Relaxed surfaces of HfCeO4 (I41/a)

Miller indices refer to the conventional cell with roughly a = 5.2 Å, c = 10.7 Å. A slab's termination, or an adsorbate's site, needn't be the most stable one. Unless it was free, the lattice is the bulk crystal's, which may come from another functional.

A (112) slab (8 Ce, 8 Hf and 32 O atoms), relaxed in r2SCAN:
48
Lattice="6.5418 0 0 0 7.4568 0 0 0 28.844" pbc="T T F"
O 0.223 6.212 8.883
O 0.679 2.718 9.101
O 3.968 4.904 9.206
O 3.884 0.776 9.322
Ce 5.031 2.768 9.837
Ce 1.64 4.757 9.756
Hf 5.051 6.509 9.867
Hf 1.811 1.162 10.128
O 2.834 2.858 10.543
O 6.299 0.861 10.604
O 2.281 6.654 10.674
O 6.117 4.61 10.85
O 4.818 6.582 11.917
O 4.819 2.696 12.095
O 1.868 1.211 12.218
O 1.838 4.511 12.267
Ce 6.046 0.915 12.908
Hf 2.926 2.9 12.894
Hf 6.119 4.639 12.9
Ce 2.777 6.516 12.879
O 0.491 6.39 13.484
O 4.144 4.665 13.628
O 0.351 2.923 13.652
O 3.971 0.868 13.887
O 2.738 2.86 14.957
O 6.357 0.805 15.192
O 2.565 6.52 15.216
O 6.218 4.795 15.36
Hf 3.783 0.828 15.95
Ce 0.663 2.813 15.936
Hf 0.59 6.546 15.944
Ce 3.932 4.669 15.965
O 4.841 2.517 16.626
O 4.871 6.674 16.577
O 1.89 1.032 16.749
O 1.891 4.603 16.927
O 0.592 6.576 17.994
O 0.41 2.867 18.24
O 4.428 4.532 18.17
O 3.875 0.87 18.301
Hf 4.898 2.566 18.716
Ce 1.678 0.961 19.007
Hf 1.658 4.676 18.977
Ce 5.069 6.428 19.088
O 2.825 2.953 19.522
O 2.741 6.282 19.638
O 6.03 1.011 19.743
O 6.486 4.973 19.961

A (101) slab (6 Ce, 6 Hf and 24 O atoms), relaxed in r2SCAN with the first 12 atoms held:
36
Lattice="5.2727 0 0 -2.6364 5.9871 0 0 0 29.2577" pbc="T T F"
O -0.041 1.969 12.524
Ce 1.318 0.046 12.854
O 2.812 4.014 13.377
O 0.175 4.442 13.587
Hf 3.955 2.459 14.037
O 2.677 0.963 14.576
O -0.041 0.381 14.681
Hf 1.318 4.872 15.221
O -0.175 2.889 15.671
O 2.461 3.316 15.881
Ce 1.318 1.298 16.404
O 0.041 5.361 16.734
O -0.62 4.017 7.811
Ce 0.739 2.431 8.266
O 4.987 0.42 8.591
O 2.231 0.826 8.921
Hf -1.545 5.023 9.285
O 2.178 3.566 9.452
O -0.385 2.623 10.067
Hf 3.738 0.921 10.286
O -0.171 5.197 10.887
O 2.476 5.586 11.11
Ce 1.268 3.559 11.646
O 2.614 1.712 11.87
O 2.659 5.618 17.387
Ce -1.268 3.772 17.612
O 2.797 1.745 18.148
O 0.171 2.134 18.371
Hf 4.171 0.423 18.972
O 0.385 4.708 19.191
O 3.095 3.765 19.805
Hf 1.545 2.308 19.973
O 0.405 0.517 20.336
O 2.922 0.923 20.667
Ce -0.739 4.9 20.992
O 0.62 3.313 21.447

A (001) slab (4 Ce, 4 Hf and 16 O atoms), relaxed in r2SCAN with the first 8 atoms held:
24
Lattice="5.2727 0 0 0 5.2727 0 0 0 25.8548" pbc="T T F"
Ce 2.636 1.318 11.584
Hf 0 3.955 11.584
O 1.143 2.677 12.689
O 4.13 5.232 12.689
O 3.779 2.677 13.165
O 1.493 5.232 13.165
Ce 0 1.318 14.271
Hf 2.636 3.955 14.271
O 1.184 0.125 7.937
O 4.089 2.512 7.937
Ce 2.636 3.955 8.683
Hf 0 1.318 9.054
O 3.885 0.052 9.854
O 1.388 2.584 9.854
O 4.114 2.667 10.55
O 1.159 5.242 10.55
O 1.478 2.667 15.305
O 3.795 5.242 15.305
O 1.249 0.052 16.001
O 4.024 2.584 16.001
Hf 2.636 1.318 16.801
Ce 0 3.955 17.172
O 3.82 0.125 17.918
O 1.453 2.512 17.918
